Relaxed surfaces of SnWO4 (Pnna)

Miller indices refer to the conventional cell with roughly a = 5.6 Å, b = 11.6 Å, c = 5.0 Å. A slab's termination, or an adsorbate's site, needn't be the most stable one. Unless it was free, the lattice is the bulk crystal's, which may come from another functional.

A (100) slab with OH added as an adsorbate (1 H, 33 O, 8 Sn and 8 W atoms, net moment 1 μB), relaxed in r2SCAN with the first 16 atoms held:
50
Lattice="5.0175 0 0 0 11.7135 0 0 0 24.9117" pbc="T T F"
O 1.738 7.855 5.527
O 2.155 2.893 5.992
Sn 3.141 4.885 6.049
O 0.345 10.337 6.012
W 1.152 8.909 6.749
O 4.669 3.641 6.762
Sn 3.984 11.623 7.07
W 1.147 2.957 7.462
O 0.609 1.21 7.658
O 4.98 7.995 7.723
O 1.974 4.731 7.812
O 2.556 9.474 7.775
O 4.637 10.495 8.809
O 2.674 2.417 8.87
O 2.954 7.187 9.111
O 0.186 3.361 9.327
W 3.775 8.763 9.347
Sn 1.418 5.773 9.656
Sn 1.091 11.698 9.891
W 3.716 2.926 10.262
O 0.14 8.34 10.395
O 3.022 4.587 10.498
O 2.664 9.438 10.615
O 4.435 1.113 10.718
O 0.568 10.628 11.718
O 2.434 2.383 11.819
O 4.975 3.448 11.905
O 2.02 7.153 11.892
W 1.306 8.804 12.123
Sn 4.194 0.118 12.647
Sn 3.622 5.973 12.864
O 4.836 8.385 13.04
W 1.251 3.057 13.069
O 2.046 4.647 13.364
O 2.34 9.348 13.463
O 0.51 1.31 13.587
O 4.906 3.725 14.516
O 4.307 10.675 14.463
O 3.086 7.15 14.648
O 2.507 2.367 14.662
W 3.907 8.935 14.882
O 0.423 8.363 15.593
Sn 1.521 0.635 15.707
W 3.856 3.054 15.85
Sn 1.908 7.12 16.424
O 2.937 9.083 16.372
O 0.122 1.978 16.528
O 3.499 4.484 16.746
O 2.69 1.881 17.157
H 1.987 2.389 17.579

A (100) slab with O added as an adsorbate (33 O, 8 Sn and 8 W atoms), relaxed in r2SCAN with the first 16 atoms held:
49
Lattice="5.0175 0 0 0 11.7135 0 0 0 24.9117" pbc="T T F"
O 1.738 7.855 5.527
O 2.155 2.893 5.992
Sn 3.141 4.885 6.049
O 0.345 10.337 6.012
W 1.152 8.909 6.749
O 4.669 3.641 6.762
Sn 3.984 11.623 7.07
W 1.147 2.957 7.462
O 0.609 1.21 7.658
O 4.98 7.995 7.723
O 1.974 4.731 7.812
O 2.556 9.474 7.775
O 4.637 10.495 8.809
O 2.674 2.417 8.87
O 2.954 7.187 9.111
O 0.186 3.361 9.327
W 3.774 8.763 9.359
Sn 1.43 5.78 9.664
Sn 1.097 11.674 9.905
W 3.734 2.901 10.246
O 0.134 8.327 10.409
O 3.012 4.561 10.536
O 2.672 9.417 10.64
O 4.424 1.122 10.654
O 0.556 10.573 11.74
O 2.328 2.3 11.767
O 1.99 7.148 11.892
O 4.859 3.359 12
W 1.263 8.808 12.164
Sn 3.895 0.03 12.501
Sn 3.539 5.913 12.801
W 1.226 2.925 13.048
O 4.814 8.34 13.089
O 1.985 4.527 13.337
O 2.323 9.306 13.536
O 0.399 1.182 13.565
O 2.415 2.256 14.643
O 4.885 3.671 14.659
O 3.009 7.005 14.652
O 4.408 10.518 14.709
W 3.846 8.779 14.945
Sn 0.989 0.125 15.338
O 0.317 8.103 15.669
W 3.754 2.885 15.76
O 4.486 1.375 16.351
Sn 1.859 6.917 16.446
O 2.841 8.92 16.411
O 2.379 3.866 16.707
O 3.749 4.073 17.253

A (100) slab with O2H added as an adsorbate (1 H, 34 O, 8 Sn and 8 W atoms, net moment 1 μB), relaxed in r2SCAN with the first 16 atoms held:
51
Lattice="5.0175 0 0 0 11.7135 0 0 0 24.9117" pbc="T T F"
O 1.738 7.855 5.527
O 2.155 2.893 5.992
Sn 3.141 4.885 6.049
O 0.345 10.337 6.012
W 1.152 8.909 6.749
O 4.669 3.641 6.762
Sn 3.984 11.623 7.07
W 1.147 2.957 7.462
O 0.609 1.21 7.658
O 4.98 7.995 7.723
O 1.974 4.731 7.812
O 2.556 9.474 7.775
O 4.637 10.495 8.809
O 2.674 2.417 8.87
O 2.954 7.187 9.111
O 0.186 3.361 9.327
W 3.789 8.755 9.356
Sn 1.427 5.776 9.662
Sn 1.1 11.682 9.896
W 3.724 2.913 10.25
O 0.138 8.322 10.416
O 3.015 4.576 10.518
O 4.418 1.111 10.645
O 2.681 9.426 10.636
O 0.566 10.569 11.733
O 2.378 2.346 11.792
O 4.913 3.397 11.949
O 2.026 7.152 11.89
W 1.323 8.818 12.162
Sn 3.906 0.039 12.457
Sn 3.583 5.926 12.821
W 1.226 2.983 13.064
O 4.877 8.348 13.109
O 2.006 4.561 13.384
O 0.409 1.164 13.452
O 2.401 9.32 13.514
O 2.425 2.147 14.594
O 4.897 3.509 14.612
O 3.085 7.027 14.624
O 4.543 10.537 14.752
W 3.959 8.811 14.945
Sn 1.292 0.204 15.087
O 0.386 8.082 15.695
W 3.892 2.532 15.765
O 0.178 1.403 16.321
Sn 1.966 6.91 16.404
O 2.898 8.913 16.382
O 2.726 0.891 16.618
O 3.492 3.648 16.996
O 3.253 0.116 17.68
H 2.559 0.24 18.345

A (100) slab with O2H added as an adsorbate (1 H, 34 O, 8 Sn and 8 W atoms, net moment 1 μB), relaxed in r2SCAN with the first 16 atoms held:
51
Lattice="5.0175 0 0 0 11.7135 0 0 0 24.9117" pbc="T T F"
O 1.738 7.855 5.527
O 2.155 2.893 5.992
Sn 3.141 4.885 6.049
O 0.345 10.337 6.012
W 1.152 8.909 6.749
O 4.669 3.641 6.762
Sn 3.984 11.623 7.07
W 1.147 2.957 7.462
O 0.609 1.21 7.658
O 4.98 7.995 7.723
O 1.974 4.731 7.812
O 2.556 9.474 7.775
O 4.637 10.495 8.809
O 2.674 2.417 8.87
O 2.954 7.187 9.111
O 0.186 3.361 9.327
W 3.788 8.756 9.356
Sn 1.426 5.778 9.662
Sn 1.1 11.682 9.895
W 3.724 2.913 10.249
O 0.139 8.322 10.415
O 3.015 4.575 10.518
O 4.42 1.113 10.645
O 2.681 9.424 10.636
O 0.566 10.569 11.734
O 2.378 2.344 11.791
O 4.914 3.397 11.95
O 2.023 7.151 11.891
W 1.319 8.817 12.161
Sn 3.902 0.04 12.455
Sn 3.58 5.927 12.825
W 1.226 2.98 13.063
O 4.873 8.347 13.107
O 2.008 4.557 13.389
O 0.401 1.167 13.459
O 2.397 9.32 13.513
O 2.434 2.137 14.588
O 4.903 3.509 14.616
O 3.078 7.026 14.626
O 4.538 10.537 14.753
W 3.951 8.813 14.942
Sn 1.286 0.204 15.092
O 0.378 8.084 15.696
W 3.897 2.527 15.763
O 0.19 1.409 16.333
Sn 1.958 6.914 16.403
O 2.888 8.917 16.376
O 2.747 0.875 16.583
O 3.483 3.636 16.996
O 3.209 0.13 17.696
H 2.584 0.427 18.374

A (100) slab (32 O, 8 Sn and 8 W atoms), relaxed in r2SCAN with the first 16 atoms held:
48
Lattice="5.0175 0 0 0 11.7135 0 0 0 24.9117" pbc="T T F"
O 1.738 7.855 5.527
O 2.155 2.893 5.992
Sn 3.141 4.885 6.049
O 0.345 10.337 6.012
W 1.152 8.909 6.749
O 4.669 3.641 6.762
Sn 3.984 11.623 7.07
W 1.147 2.957 7.462
O 0.609 1.21 7.658
O 4.98 7.995 7.723
O 1.974 4.731 7.812
O 2.556 9.474 7.775
O 4.637 10.495 8.809
O 2.674 2.417 8.87
O 2.954 7.187 9.111
O 0.186 3.361 9.327
W 3.778 8.763 9.356
Sn 1.428 5.782 9.662
Sn 1.105 11.674 9.907
W 3.731 2.898 10.246
O 0.136 8.333 10.408
O 3.012 4.559 10.531
O 2.676 9.421 10.638
O 4.437 1.125 10.66
O 0.577 10.585 11.747
O 2.336 2.289 11.769
O 1.999 7.15 11.877
O 4.875 3.377 12.002
W 1.283 8.812 12.161
Sn 3.909 0.035 12.504
Sn 3.586 5.927 12.744
W 1.235 2.947 13.052
O 4.828 8.351 13.081
O 2.058 4.523 13.297
O 2.341 9.293 13.536
O 0.376 1.213 13.598
O 2.46 2.232 14.63
O 3.042 6.979 14.594
O 0.035 3.714 14.687
O 4.406 10.5 14.75
W 3.871 8.751 14.945
Sn 1.03 0.086 15.337
O 0.348 8.069 15.646
W 3.861 2.8 15.66
O 4.668 1.373 16.396
Sn 1.874 6.822 16.357
O 2.861 8.815 16.414
O 3.271 3.853 16.881
